Relaxed structures from a DFT study of an O vacancy near the interface of amorphous SiO2 on amorphous InGaZnO4 (model 2)

They can include metastable forms and reference structures, such as a clean host or a free molecule. Learned potentials proposed many of the starting structures, and made any amorphous part.

A periodic cell (Ga20In20O149Si35Zn20, charge +2), relaxed in r2SCAN:
244
Lattice="11 0 0 0 11 0 0 0 26.7144" pbc="T T T"
O 6.944 1.354 0.141
Zn 8.956 1.158 0.207
O 1.269 6.978 0.162
In 0.034 9.132 0.203
O 3.655 9.128 0.246
Zn 10.698 3.398 0.555
O 7.238 3.843 0.554
Zn 5.783 0.04 0.802
O 6.706 6.83 0.766
O 6.775 9.416 0.902
O 9.652 10.561 0.972
Ga 2.564 10.565 1.109
Zn 2.788 7.735 1.534
Zn 0.123 6.115 1.599
Zn 2.335 2.56 1.678
O 3.977 6.243 1.687
O 4.216 0.198 1.799
O 9.511 2.42 1.788
O 1.495 9.208 1.808
O 0.946 4.145 1.933
O 9.194 5.495 1.92
O 10.112 8.097 2.001
O 1.529 0.876 2.097
In 8.409 9.415 2.331
Zn 10.502 0.785 2.493
In 7.984 3.57 2.645
In 5.718 6.818 2.619
O 1.428 6.807 3.029
O 3.354 3.307 3.057
In 2.881 5.3 3.196
Ga 0.418 8.364 3.374
O 4.061 8.581 3.44
Ga 4.673 10.314 3.409
O 6.624 2.211 3.458
O 7.528 7.784 3.474
O 8.973 10.994 3.548
O 6.958 5.244 3.583
Ga 8.766 6.261 3.621
O 6.478 10.353 3.705
In 0.254 3.53 3.828
Zn 4.752 2.376 3.954
Zn 1.806 0.388 4.079
O 0.312 1.603 4.406
O 9.393 4.279 4.362
O 4.522 6.178 4.398
O 3.752 0.527 4.459
Ga 7.401 0.851 4.458
O 0.669 9.783 4.498
O 10.171 7.085 4.588
O 1.608 4.736 5.099
Zn 6.969 8.864 5.11
Ga 5.905 5.111 5.199
Ga 4.046 7.835 5.174
Zn 10.105 10.91 5.216
O 4.688 3.67 5.517
O 8.721 1.424 5.667
O 5.129 9.176 5.934
Ga 2.927 3.767 6.096
O 8.457 9.635 6.068
O 6.198 1.02 6.196
In 0.11 6.136 6.171
O 6.504 6.75 6.188
O 2.615 1.957 6.441
In 9.081 3.344 6.38
O 7.118 4.253 6.353
In 4.241 0.236 6.511
O 3.574 7.1 6.814
O 10.921 0.305 7.042
Zn 6.19 2.74 7.22
O 9.444 5.389 7.176
Zn 7.921 0.5 7.299
Ga 0.962 1.8 7.27
O 0.013 3.341 7.283
Ga 7.65 5.852 7.345
Zn 5.423 7.799 7.43
O 2.664 9.956 7.381
O 10.879 8.431 7.548
Ga 9.023 8.848 7.595
O 2.966 4.322 7.834
Ga 0.909 10.003 7.776
O 8.09 2.367 8.116
O 1.007 6.1 8.134
Ga 2.964 6.141 8.276
O 8.156 7.457 8.395
O 4.516 0.643 8.581
Zn 3.375 2.603 8.771
O 8.356 10.182 8.756
O 5.411 3.128 8.938
Zn 0.094 4.491 8.873
O 1.661 1.574 8.99
O 7.201 5.247 9.071
O 5.424 8.651 9.06
Ga 0.63 7.709 9.221
In 3.692 9.755 9.201
O 2.514 7.75 9.501
O 4.249 5.925 9.673
O 0.552 9.762 9.724
Ga 8.573 2.765 9.822
Ga 8.694 6.199 9.827
Ga 5.628 4.702 9.884
O 9.966 1.586 10.122
Zn 9.729 10.678 10.071
O 9.482 4.436 10.192
O 10.298 7.143 10.279
In 7.054 8.959 10.27
In 5.32 1.434 10.392
Ga 0.707 2.021 10.469
O 3.684 2.698 10.76
O 1.016 3.871 10.751
O 7.338 2.179 11.092
Ga 3.713 7.099 11.097
O 3.471 10.615 11.053
O 7.857 7.139 11.189
O 6.077 10.646 11.214
O 8.724 9.755 11.506
Ga 2.721 3.93 11.613
In 1.544 10.134 11.643
O 5.876 4.763 11.715
O 5.27 7.903 11.886
O 0.918 1.121 12.036
Zn 10.526 4.665 11.969
O 3.01 5.688 12.175
O 2.641 8.27 12.183
In 9.612 7.952 12.308
In 7.51 0.364 12.496
Zn 6.927 3.426 12.652
In 6.653 6.426 12.767
In 4.335 9.65 12.774
O 10.771 6.314 12.857
Zn 1.488 6.994 13.108
O 0.265 9.15 13.148
O 2.545 3.421 13.366
O 6.128 1.906 13.466
O 8.095 4.758 13.494
O 10.334 3.469 13.609
O 2.434 10.483 13.739
O 8.959 0.717 13.804
O 8.125 7.583 13.839
In 0.931 2.087 13.869
O 5.666 10.527 14.087
In 3.469 5.033 14.244
O 5.264 6.201 14.391
Si 1.107 9.855 14.391
Si 9.163 4.118 14.575
Si 5.601 1.027 14.735
O 0.155 0.072 14.931
O 2.166 6.465 15.017
Si 9.509 10.987 15.106
O 4.128 1.495 15.222
O 8.959 9.493 15.305
O 8.279 3.041 15.403
Si 8.129 8.118 15.37
O 3.985 8.239 15.528
O 1.364 8.853 15.617
O 1.631 2.46 15.703
O 9.83 5.043 15.747
Si 5.259 7.239 15.679
O 6.553 8.166 15.78
O 6.597 1.156 16.013
Si 2.482 7.75 15.98
Si 3.145 2.383 16.139
O 3.862 3.956 16.133
O 9.193 0.8 16.451
Si 7.984 1.865 16.468
O 8.811 7.243 16.519
O 5.023 6.23 16.923
Si 9.378 5.85 17.091
Si 4.641 4.733 17.398
O 2.501 7.548 17.564
O 3.151 1.917 17.668
O 5.935 3.894 17.771
O 8.241 5.06 17.924
O 7.977 2.412 17.981
O 10.536 6.203 18.162
O 0.75 0.767 18.468
Si 7.388 3.818 18.491
O 3.658 4.785 18.648
Si 2.032 1.75 18.82
Si 2.572 7.923 19.143
O 1.424 3.175 19.277
O 9.886 9.766 19.35
O 2.977 9.46 19.418
Si 10.877 0.043 19.642
Si 10.861 6.549 19.723
O 1.149 7.515 19.764
O 3.677 7.046 19.911
O 2.923 1.069 19.995
O 7.302 3.81 20.095
Si 3.808 5.462 20.125
O 9.94 1.121 20.437
O 0.121 5.136 20.494
O 9.726 7.416 20.506
Si 2.597 10.582 20.537
Si 1.274 4.004 20.657
O 5.254 5.262 20.749
Si 9.333 8.977 20.702
O 1.001 10.509 20.698
O 2.654 4.782 21.02
O 7.753 9.018 21.112
Si 6.489 4.439 21.346
O 1.014 2.897 21.811
Si 9.433 0.58 21.887
O 9.877 9.971 21.936
O 3.29 10.401 21.96
O 7.817 0.506 22.059
O 7.434 5.457 22.147
O 5.875 3.272 22.282
Si 7.316 9.971 22.38
O 5.731 9.819 22.498
O 10.077 1.542 23.012
Si 4.433 10.573 23.064
Si 0.506 2.288 23.201
O 4.858 1.095 23.392
O 9.652 4.946 23.427
O 8.872 7.353 23.432
Si 8.282 5.833 23.458
Si 5.301 2.621 23.62
O 7.937 9.676 23.875
O 1.431 1.219 24.027
O 3.949 3.353 24.213
O 0.544 3.494 24.277
O 0.934 6.041 24.442
O 3.891 9.895 24.428
Si 10.802 4.888 24.531
Si 8.952 8.57 24.491
O 6.442 2.782 24.778
O 7.459 5.56 24.798
O 3.146 7.376 25.035
O 10.398 9.02 24.985
O 5.613 8.27 25.463
Si 4.03 8.668 25.458
Si 1.21 1.234 25.64
Si 2.044 6.332 25.586
Si 3.462 3.483 25.741
O 8.25 8.03 25.916
O 2.762 4.908 26.006
O 10.2 4.877 26.074
O 10.766 1.763 26.166
O 2.363 2.332 26.281
O 1.555 10.781 26.253
Si 6.337 2.818 26.392
Si 6.762 8.167 26.565
O 4.742 3.107 26.711
In 8.244 5.597 26.666

A periodic cell (Ga20In20O149Si35Zn20, charge +2), relaxed in r2SCAN:
244
Lattice="11 0 0 0 11 0 0 0 26.7144" pbc="T T T"
In 8.409 5.73 0.049
In 0.015 9.046 0.06
O 3.608 9.117 0.131
Zn 9.076 1.184 0.23
O 7.04 1.446 0.197
O 7.284 3.931 0.544
Zn 10.776 3.563 0.614
O 6.735 6.875 0.725
O 6.839 9.449 0.914
Zn 5.953 0.138 0.977
O 9.783 10.573 1.002
Zn 2.766 7.633 1.149
Ga 2.614 10.583 1.073
O 9.866 7.893 1.437
Zn 2.369 2.578 1.695
O 3.924 6.292 1.73
O 4.284 0.061 1.816
O 1.555 9.189 1.783
O 9.633 2.458 1.859
O 1.039 4.147 2.057
O 9.101 5.363 2.104
O 1.686 0.856 2.201
In 8.513 9.249 2.279
Zn 10.594 0.71 2.448
In 5.763 6.607 2.545
Zn 10.739 6.581 2.486
In 7.917 3.428 2.582
O 3.509 3.353 2.971
In 2.788 5.268 3.193
O 1.461 6.901 3.302
O 6.602 2.027 3.382
O 7.469 7.626 3.483
Ga 1.632 8.709 3.545
Ga 4.6 10.328 3.488
O 8.928 10.848 3.537
O 6.768 5.041 3.629
In 0.017 3.508 3.752
Ga 8.496 5.967 3.842
O 6.39 10.211 3.752
O 3.501 8.839 3.868
Zn 4.814 2.432 4
Zn 1.97 0.936 4.317
O 0.167 1.537 4.271
O 9.158 4.067 4.431
O 4.49 6.256 4.365
O 3.877 0.65 4.538
Ga 7.355 0.71 4.46
O 10.015 6.745 4.544
O 0.894 9.768 4.817
O 1.459 4.639 5.091
Zn 7.004 8.728 5.102
Zn 10.018 0.01 5.178
Ga 5.736 5.074 5.292
Ga 4.052 7.786 5.338
O 4.511 3.668 5.554
O 8.643 1.354 5.673
O 5.218 9.075 5.997
Ga 2.733 3.671 6.128
O 8.46 9.555 6.056
O 6.207 0.957 6.248
In 0.038 6.072 6.213
O 6.453 6.665 6.212
O 2.319 1.855 6.266
O 6.998 4.169 6.394
In 4.343 0.072 6.549
In 9.003 3.25 6.46
Ga 0.986 9.675 6.69
O 3.627 6.953 6.905
O 10.912 0.121 6.993
O 9.38 5.278 7.195
O 2.711 9.8 7.205
Zn 7.901 0.406 7.336
Zn 6.159 2.653 7.32
Ga 0.856 1.628 7.423
O 10.904 3.176 7.419
Ga 7.593 5.755 7.369
O 10.893 8.324 7.428
Zn 5.473 7.728 7.556
Ga 9.018 8.792 7.6
O 2.849 4.203 7.87
O 8.036 2.274 8.164
O 0.971 6.061 8.151
Ga 2.897 6.045 8.332
O 8.116 7.389 8.348
O 4.367 0.609 8.583
O 8.346 10.102 8.769
Zn 3.327 2.57 8.86
Zn 0.069 4.455 8.912
O 5.359 3.047 9.01
O 1.658 1.503 9.069
O 7.137 5.205 9.101
O 5.33 8.727 9.089
Ga 0.608 7.829 9.24
In 3.469 9.721 9.191
O 2.496 7.722 9.505
O 4.201 5.855 9.702
Ga 8.662 6.154 9.82
Ga 8.556 2.69 9.865
Ga 5.586 4.631 9.942
O 0.487 9.615 9.985
O 9.946 1.505 10.138
Zn 9.767 10.57 10.055
O 9.432 4.378 10.212
O 10.26 7.09 10.201
In 6.959 8.917 10.346
In 5.199 1.33 10.462
Ga 0.671 1.974 10.529
O 3.647 2.687 10.834
O 0.981 3.832 10.777
O 7.298 2.135 11.115
Ga 3.706 7.079 11.116
O 3.446 10.623 11.058
O 7.841 7.101 11.185
O 6.039 10.616 11.306
O 8.672 9.727 11.525
Ga 2.67 3.926 11.664
In 1.522 10.118 11.742
O 5.843 4.738 11.761
O 5.292 7.879 11.866
Zn 10.49 4.645 11.976
O 0.899 1.116 12.109
O 2.984 5.686 12.196
O 2.682 8.268 12.215
In 9.612 7.942 12.267
In 7.54 0.369 12.497
Zn 6.89 3.391 12.677
O 10.772 6.311 12.807
In 6.662 6.399 12.792
In 4.346 9.641 12.779
Zn 1.457 7.046 13.151
O 0.281 9.062 13.276
O 2.502 3.446 13.421
O 6.128 1.855 13.488
O 8.064 4.737 13.507
O 10.302 3.459 13.622
O 8.975 0.733 13.819
O 8.143 7.568 13.836
O 2.425 10.464 13.787
In 0.902 2.095 13.926
O 5.615 10.49 14.157
In 3.442 5.068 14.267
O 5.248 6.218 14.4
Si 1.11 9.846 14.478
Si 9.134 4.104 14.589
Si 5.581 0.999 14.766
O 0.148 0.075 14.973
O 2.147 6.512 15.042
Si 9.5 10.995 15.127
O 4.115 1.519 15.227
O 8.941 9.506 15.304
O 8.248 3.038 15.425
Si 8.145 8.114 15.363
O 3.999 8.244 15.578
O 9.819 5.034 15.744
Si 5.272 7.242 15.7
O 1.397 8.905 15.745
O 1.62 2.477 15.751
O 6.574 8.154 15.785
O 6.573 1.15 16.048
Si 2.497 7.766 16.036
O 3.864 3.982 16.147
Si 3.146 2.411 16.152
O 9.172 0.804 16.473
Si 7.958 1.865 16.497
O 8.851 7.256 16.513
O 5.063 6.228 16.942
Si 9.381 5.851 17.086
Si 4.64 4.746 17.424
O 2.541 7.505 17.61
O 3.172 1.954 17.683
O 5.913 3.892 17.836
O 8.218 5.079 17.9
O 7.966 2.427 18.006
O 10.545 6.174 18.159
O 0.749 0.795 18.423
Si 7.388 3.841 18.512
O 3.639 4.829 18.659
Si 2.023 1.779 18.803
Si 2.575 7.922 19.178
O 1.407 3.197 19.269
O 9.868 9.791 19.279
O 2.985 9.463 19.425
Si 10.863 0.062 19.582
Si 10.855 6.553 19.715
O 1.132 7.534 19.766
O 2.897 1.086 19.982
O 3.657 7.056 19.99
O 7.356 3.875 20.119
Si 3.802 5.467 20.151
O 9.943 1.145 20.389
O 0.125 5.155 20.51
O 9.697 7.432 20.451
Si 2.567 10.6 20.514
Si 9.307 8.996 20.624
O 0.971 10.507 20.64
Si 1.268 4.01 20.661
O 5.259 5.26 20.746
O 2.657 4.764 21.039
O 7.719 9.055 21
Si 6.504 4.468 21.363
Si 9.424 0.593 21.831
O 1.005 2.889 21.802
O 9.842 9.978 21.869
O 7.803 0.545 21.962
O 3.217 10.456 21.96
O 7.383 5.488 22.228
O 5.903 3.274 22.27
O 5.682 9.886 22.341
Si 7.272 10.015 22.257
O 10.077 1.519 22.984
Si 4.418 10.624 22.996
Si 0.494 2.281 23.192
O 4.861 1.128 23.365
O 9.65 4.971 23.412
O 8.87 7.387 23.391
Si 8.289 5.868 23.502
Si 5.33 2.639 23.613
O 7.856 9.704 23.756
O 1.424 1.238 24.048
O 3.991 3.391 24.209
O 0.52 3.491 24.261
O 0.97 6.03 24.307
Si 8.913 8.652 24.393
O 3.917 9.936 24.366
Si 10.814 4.905 24.499
O 6.481 2.78 24.769
O 3.256 7.364 24.848
O 7.559 5.612 24.898
O 10.345 9.182 24.851
Si 2.088 6.387 25.415
O 5.641 8.331 25.442
Si 4.061 8.686 25.35
Si 1.236 1.299 25.663
Si 3.506 3.545 25.734
O 8.241 8.139 25.832
O 2.787 4.976 25.953
O 10.267 4.935 26.058
O 10.827 1.868 26.237
O 2.416 2.383 26.288
O 1.554 10.838 26.284
Si 6.399 2.889 26.38
Si 6.791 8.231 26.538
O 1.341 7.163 26.634
O 4.8 3.186 26.699

A periodic cell (Ga20In20O149Si35Zn20, charge +2), relaxed in r2SCAN:
244
Lattice="11 0 0 0 11 0 0 0 26.7144" pbc="T T T"
O 7.006 1.264 0.129
O 1.405 6.977 0.207
O 3.651 9.16 0.223
Zn 8.981 1.08 0.29
In 0.175 9.075 0.254
O 7.27 3.745 0.503
Zn 10.594 3.371 0.62
O 6.57 6.8 0.734
O 6.937 9.375 0.98
Zn 5.917 10.983 0.956
O 9.706 10.5 1.066
Ga 2.683 10.577 1.22
Zn 10.94 6.078 1.309
Zn 2.293 2.651 1.625
Zn 2.969 7.809 1.558
O 3.833 6.138 1.729
O 4.346 0.139 1.9
O 9.518 2.321 1.908
O 9.046 5.43 1.878
O 10.351 7.882 1.885
O 0.833 4.308 1.962
O 1.604 9.192 1.957
O 1.686 0.903 2.161
In 8.614 9.211 2.393
Zn 10.72 0.588 2.477
In 7.926 3.544 2.635
In 5.651 6.771 2.632
O 3.141 3.341 3.122
O 4.345 8.502 3.127
In 2.736 5.362 3.311
O 6.477 2.243 3.39
O 7.592 7.711 3.474
Ga 0.516 8.524 3.541
Ga 4.857 10.213 3.544
O 6.874 5.205 3.576
Ga 8.773 6.169 3.636
O 10.132 9.949 3.659
O 6.747 10.42 3.722
In 0.146 3.471 3.793
Zn 4.624 2.455 3.865
O 1.934 7.226 4.081
Zn 1.978 0.622 4.239
O 0.23 1.509 4.274
O 9.306 4.283 4.31
O 3.965 0.597 4.446
O 4.466 6.163 4.405
O 10.256 7.044 4.463
Ga 7.026 1.021 4.645
O 1.525 9.684 4.832
Ga 3.583 7.82 4.92
O 1.478 4.616 5.1
Zn 6.964 8.729 5.131
Zn 9.914 0.093 5.202
Ga 5.817 5.136 5.199
O 8.62 1.524 5.379
O 4.614 3.633 5.535
O 4.894 9.197 5.566
Ga 2.823 3.66 6.081
In 0.19 6.221 6.128
O 6.496 6.856 6.128
O 8.34 9.733 6.106
O 6.148 1.042 6.316
O 2.415 1.834 6.263
O 7.053 4.31 6.343
In 9.032 3.387 6.366
In 4.174 0.23 6.526
Ga 1.077 9.718 6.616
O 3.464 7.128 6.742
O 10.928 0.146 6.893
O 9.441 5.418 7.008
Zn 5.207 7.92 7.216
Zn 6.125 2.841 7.261
O 10.913 3.198 7.336
Ga 7.661 5.96 7.273
Zn 7.825 0.454 7.367
Ga 0.879 1.647 7.36
O 10.937 8.41 7.375
O 2.682 9.998 7.377
Ga 9.087 8.922 7.57
O 2.895 4.263 7.802
O 8.062 2.328 8.038
O 1.01 6.124 8.113
Ga 2.94 6.135 8.214
O 8.242 7.49 8.319
O 4.426 0.735 8.576
Zn 3.353 2.632 8.832
Zn 0.136 4.493 8.826
O 5.415 8.841 8.827
O 8.375 10.18 8.773
O 1.665 1.58 9.012
O 5.403 3.171 8.982
O 7.207 5.308 8.984
Ga 0.648 7.888 9.207
In 3.589 9.804 9.219
O 2.537 7.795 9.482
O 4.237 5.945 9.6
Ga 8.585 2.732 9.764
Ga 5.656 4.776 9.848
Ga 8.729 6.205 9.757
O 0.462 9.643 9.991
O 9.964 1.55 10.06
O 9.472 4.41 10.113
Zn 9.772 10.621 10.087
O 10.335 7.095 10.188
In 6.977 8.937 10.206
In 5.289 1.448 10.413
Ga 0.684 2.009 10.481
O 1.002 3.865 10.731
O 3.657 2.694 10.798
O 7.346 2.175 11.045
Ga 3.683 7.114 11.043
O 7.865 7.137 11.113
O 3.445 10.665 11.069
O 6.056 10.651 11.18
O 8.666 9.738 11.502
Ga 2.693 3.946 11.615
O 5.899 4.794 11.671
O 5.298 7.929 11.739
In 1.527 10.136 11.715
Zn 10.518 4.679 11.91
O 0.883 1.137 12.06
O 3.016 5.703 12.133
In 9.623 7.963 12.222
O 2.695 8.282 12.205
In 7.515 0.354 12.452
Zn 6.932 3.432 12.602
In 6.668 6.452 12.717
In 4.354 9.66 12.726
O 10.765 6.324 12.794
Zn 1.449 7.072 13.111
O 0.294 9.068 13.252
O 6.116 1.909 13.411
O 2.507 3.472 13.377
O 8.075 4.772 13.473
O 10.316 3.493 13.573
O 8.951 0.728 13.775
O 8.142 7.586 13.794
O 2.43 10.488 13.762
In 0.905 2.118 13.873
O 5.647 10.537 14.065
In 3.449 5.091 14.215
O 5.249 6.254 14.338
Si 1.118 9.863 14.449
Si 9.149 4.133 14.545
Si 5.586 1.046 14.693
O 0.144 0.088 14.924
O 2.153 6.531 14.992
Si 9.498 10.994 15.076
O 4.123 1.54 15.193
Si 8.152 8.114 15.327
O 8.958 9.5 15.276
O 8.268 3.049 15.367
O 4.007 8.259 15.56
O 1.611 2.462 15.708
O 9.824 5.036 15.733
Si 5.277 7.251 15.658
O 1.409 8.926 15.723
O 6.581 8.161 15.753
O 6.582 1.174 15.972
Si 2.502 7.775 15.995
Si 3.133 2.41 16.121
O 3.827 3.993 16.121
O 9.175 0.803 16.423
Si 7.972 1.873 16.429
O 8.851 7.254 16.484
O 5.062 6.22 16.889
Si 9.368 5.849 17.072
Si 4.636 4.742 17.381
O 2.533 7.468 17.564
O 3.151 1.947 17.655
O 5.91 3.869 17.75
O 7.976 2.421 17.943
O 8.195 5.079 17.877
O 10.505 6.166 18.183
O 0.761 0.775 18.489
Si 7.372 3.818 18.451
O 3.683 4.816 18.657
Si 2.057 1.749 18.824
Si 2.583 7.896 19.126
O 1.456 3.156 19.338
O 2.968 9.446 19.346
O 9.909 9.765 19.39
Si 10.903 0.043 19.669
Si 10.871 6.527 19.729
O 1.155 7.499 19.742
O 3.684 7.059 19.945
O 2.969 1.042 19.971
O 7.302 3.803 20.058
Si 3.842 5.475 20.14
O 9.975 1.115 20.487
O 0.16 5.13 20.523
O 9.759 7.404 20.538
Si 2.634 10.551 20.492
Si 1.315 4.003 20.705
Si 9.377 8.966 20.742
O 1.042 10.504 20.708
O 5.295 5.293 20.763
O 2.704 4.777 21.046
O 7.802 8.998 21.177
Si 6.529 4.441 21.325
Si 9.477 0.565 21.936
O 1.059 2.927 21.898
O 3.368 10.309 21.884
O 9.93 9.959 21.977
O 7.863 0.48 22.131
O 7.532 5.424 22.107
O 5.91 3.289 22.279
Si 7.374 9.941 22.451
O 5.792 9.771 22.581
Si 4.458 10.537 23.027
O 10.113 1.538 23.059
O 4.848 1.079 23.28
Si 0.534 2.289 23.269
O 9.715 4.934 23.487
Si 8.328 5.797 23.45
O 8.914 7.318 23.473
Si 5.322 2.58 23.579
O 8.007 9.644 23.943
O 1.439 1.2 24.102
O 3.978 3.299 24.21
O 0.556 3.472 24.38
O 3.859 9.903 24.393
O 1.008 6.024 24.514
Si 10.855 4.895 24.601
Si 8.994 8.515 24.555
O 6.462 2.666 24.747
O 7.442 5.488 24.744
O 3.26 7.354 25.052
O 10.432 8.961 25.073
Si 4.067 8.709 25.445
O 5.672 8.418 25.491
Si 2.16 6.317 25.624
Si 1.224 1.212 25.714
Si 3.516 3.439 25.741
O 2.863 4.882 26.011
O 8.259 7.924 25.952
O 10.224 4.93 26.149
O 10.779 1.733 26.261
O 2.373 2.339 26.317
Si 6.372 2.705 26.359
O 1.581 10.779 26.372
In 8.13 5.569 26.639
Si 6.783 8.174 26.612
O 4.785 3.01 26.701

A periodic cell (Ga20In20O149Si35Zn20, charge +1, net moment 1 μB), relaxed in r2SCAN:
244
Lattice="11 0 0 0 11 0 0 0 26.7144" pbc="T T T"
O 6.942 1.327 0.072
O 1.276 6.962 0.136
Zn 8.944 1.091 0.197
In 0.055 9.077 0.248
O 3.592 9.046 0.262
Zn 10.632 3.352 0.509
O 7.219 3.818 0.525
Zn 5.817 0.046 0.823
O 6.66 6.819 0.8
O 6.794 9.409 0.925
O 9.663 10.515 0.981
Ga 2.555 10.518 1.165
Zn 2.3 2.611 1.572
Zn 0.127 6.047 1.552
Zn 2.776 7.66 1.586
O 9.471 2.362 1.74
O 4.242 0.11 1.797
O 3.968 6.144 1.76
O 0.905 4.09 1.854
O 9.181 5.456 1.906
O 1.483 9.177 1.892
O 10.124 8.048 2.017
O 1.587 0.893 2.088
Zn 10.551 0.758 2.437
In 8.429 9.351 2.366
In 7.955 3.524 2.622
In 5.69 6.786 2.694
O 1.434 6.703 2.974
O 3.252 3.155 3.128
In 2.9 5.221 3.294
O 6.65 2.089 3.381
Ga 0.398 8.199 3.444
Ga 4.705 10.217 3.391
O 7.558 7.697 3.503
O 4.101 8.49 3.475
O 6.88 5.165 3.575
O 9.026 10.937 3.557
Ga 8.787 6.169 3.659
O 6.513 10.264 3.723
In 0.186 3.6 3.785
Zn 4.83 2.36 3.903
Zn 2.094 1.056 4.093
O 0.283 1.612 4.266
O 9.301 4.245 4.31
O 3.904 0.517 4.437
Ga 7.416 0.783 4.472
O 4.478 6.117 4.527
O 10.226 6.993 4.59
O 0.757 9.504 4.719
O 1.587 4.636 5.07
Zn 6.971 8.78 5.103
Zn 10.144 0.088 5.158
Ga 5.896 5.031 5.23
Ga 3.905 7.771 5.262
O 4.696 3.566 5.506
O 8.736 1.431 5.65
O 5.123 9.004 5.992
Ga 2.903 3.671 6.06
O 8.392 9.621 6.099
O 6.265 0.952 6.194
O 6.481 6.645 6.237
O 2.51 1.861 6.282
O 7.17 4.176 6.329
In 0.341 6.271 6.26
In 9.163 3.314 6.4
In 4.328 0.175 6.488
O 2.627 7.112 6.459
Ga 1.065 9.567 6.543
O 0.049 0.085 6.913
O 9.56 5.347 7.121
Zn 6.239 2.686 7.235
O 2.719 9.95 7.176
Zn 7.965 0.448 7.309
Ga 7.747 5.765 7.294
Ga 0.994 1.581 7.371
O 0.016 3.13 7.404
Zn 5.898 7.939 7.53
O 10.93 8.339 7.458
Ga 9.088 8.852 7.59
O 3.011 4.357 7.742
O 8.111 2.318 8.12
Ga 2.893 6.201 8.19
O 8.119 7.448 8.28
O 0.995 6.076 8.356
O 4.466 0.667 8.539
Zn 3.376 2.715 8.803
O 8.399 10.142 8.782
O 5.412 3.127 8.916
Zn 0.058 4.455 8.854
O 7.228 5.232 9.03
O 1.756 1.565 9.051
O 5.395 8.807 9.055
In 3.52 9.819 9.127
Ga 0.642 7.875 9.262
O 2.567 7.845 9.428
O 4.27 5.995 9.544
Ga 8.597 2.742 9.823
Ga 5.622 4.729 9.825
Ga 8.681 6.216 9.801
O 0.508 9.661 10.007
O 9.979 1.552 10.144
Zn 9.803 10.614 10.066
O 9.467 4.432 10.194
O 10.227 7.216 10.206
In 5.252 1.405 10.382
In 6.994 9.003 10.358
Ga 0.718 2.006 10.486
O 3.729 2.797 10.775
O 1.009 3.851 10.777
Ga 3.745 7.149 11.018
O 3.479 10.694 11.019
O 7.33 2.193 11.08
O 7.846 7.159 11.162
O 6.064 10.697 11.303
Ga 2.699 3.977 11.62
O 8.693 9.79 11.551
O 5.872 4.82 11.66
In 1.57 10.165 11.721
O 5.319 7.942 11.828
Zn 10.532 4.689 11.934
O 0.941 1.159 12.083
O 3.042 5.741 12.12
In 9.636 7.987 12.249
O 2.717 8.315 12.156
In 7.582 0.457 12.47
Zn 6.864 3.455 12.602
In 4.392 9.715 12.712
O 10.806 6.348 12.781
In 6.667 6.451 12.753
Zn 1.49 7.105 13.08
O 0.322 9.085 13.271
O 2.521 3.502 13.385
O 6.159 1.918 13.484
O 8.037 4.772 13.5
O 10.302 3.517 13.597
O 9.011 0.784 13.813
O 8.166 7.586 13.826
O 2.462 10.491 13.772
In 0.904 2.156 13.878
O 5.623 10.537 14.144
In 3.457 5.123 14.215
O 5.262 6.258 14.382
Si 1.147 9.879 14.462
Si 9.124 4.143 14.56
Si 5.598 1.045 14.742
O 0.176 0.1 14.96
O 2.167 6.561 15.003
Si 9.531 0.023 15.108
O 4.133 1.566 15.214
Si 8.165 8.142 15.347
O 8.956 9.537 15.28
O 8.267 3.059 15.404
O 4.023 8.269 15.615
O 1.614 2.499 15.714
O 9.796 5.069 15.733
Si 5.291 7.262 15.695
O 1.431 8.953 15.746
O 6.597 8.17 15.783
O 6.588 1.175 16.033
Si 2.511 7.793 16.022
Si 3.136 2.433 16.128
O 3.835 4.011 16.133
O 9.192 0.821 16.46
Si 7.98 1.883 16.466
O 8.874 7.303 16.516
O 5.082 6.233 16.931
Si 9.357 5.876 17.076
Si 4.633 4.754 17.397
O 2.517 7.492 17.596
O 3.143 1.937 17.655
O 5.896 3.875 17.796
O 8.171 5.115 17.875
O 7.988 2.451 17.975
O 10.506 6.161 18.182
O 0.747 0.752 18.475
Si 7.371 3.848 18.471
O 3.644 4.826 18.646
Si 2.034 1.74 18.808
Si 2.557 7.903 19.163
O 1.419 3.157 19.281
O 2.954 9.445 19.418
O 9.894 9.74 19.367
Si 10.875 0.029 19.651
Si 10.846 6.522 19.732
O 1.123 7.503 19.766
O 2.933 1.052 19.977
O 3.646 7.047 19.977
O 7.323 3.849 20.079
Si 3.797 5.458 20.139
O 9.921 1.097 20.44
O 0.125 5.117 20.511
O 9.713 7.389 20.522
Si 2.597 10.573 20.538
Si 1.273 3.978 20.666
O 5.249 5.258 20.748
Si 9.333 8.954 20.717
O 1.001 10.519 20.717
O 2.658 4.747 21.03
O 7.752 8.995 21.132
Si 6.49 4.436 21.334
O 1.01 2.864 21.812
Si 9.424 0.556 21.894
O 9.877 9.95 21.946
O 3.302 10.377 21.954
O 7.809 0.476 22.076
O 5.878 3.238 22.235
O 7.412 5.449 22.163
Si 7.316 9.94 22.407
O 5.732 9.78 22.532
O 10.066 1.522 23.014
Si 4.429 10.544 23.077
Si 0.5 2.258 23.205
O 4.857 1.072 23.374
O 9.64 4.922 23.413
Si 8.271 5.811 23.473
O 8.864 7.329 23.456
Si 5.301 2.601 23.581
O 7.947 9.653 23.898
O 1.423 1.179 24.016
O 3.947 3.34 24.162
O 0.533 3.471 24.27
O 0.927 6.016 24.42
O 3.875 9.884 24.446
Si 10.79 4.868 24.521
Si 8.945 8.537 24.529
O 6.443 2.778 24.732
O 7.448 5.531 24.809
O 3.149 7.351 24.992
O 10.391 8.975 25.027
O 5.598 8.277 25.491
Si 4.007 8.644 25.472
Si 1.212 1.182 25.635
Si 2.043 6.317 25.558
Si 3.46 3.463 25.691
O 8.222 7.991 25.937
O 2.769 4.891 25.967
O 10.762 1.708 26.138
O 10.179 4.866 26.055
O 2.362 2.312 26.228
Si 6.337 2.798 26.348
O 1.567 10.746 26.277
Si 6.739 8.153 26.604
O 4.736 3.076 26.662
In 8.215 5.597 26.689
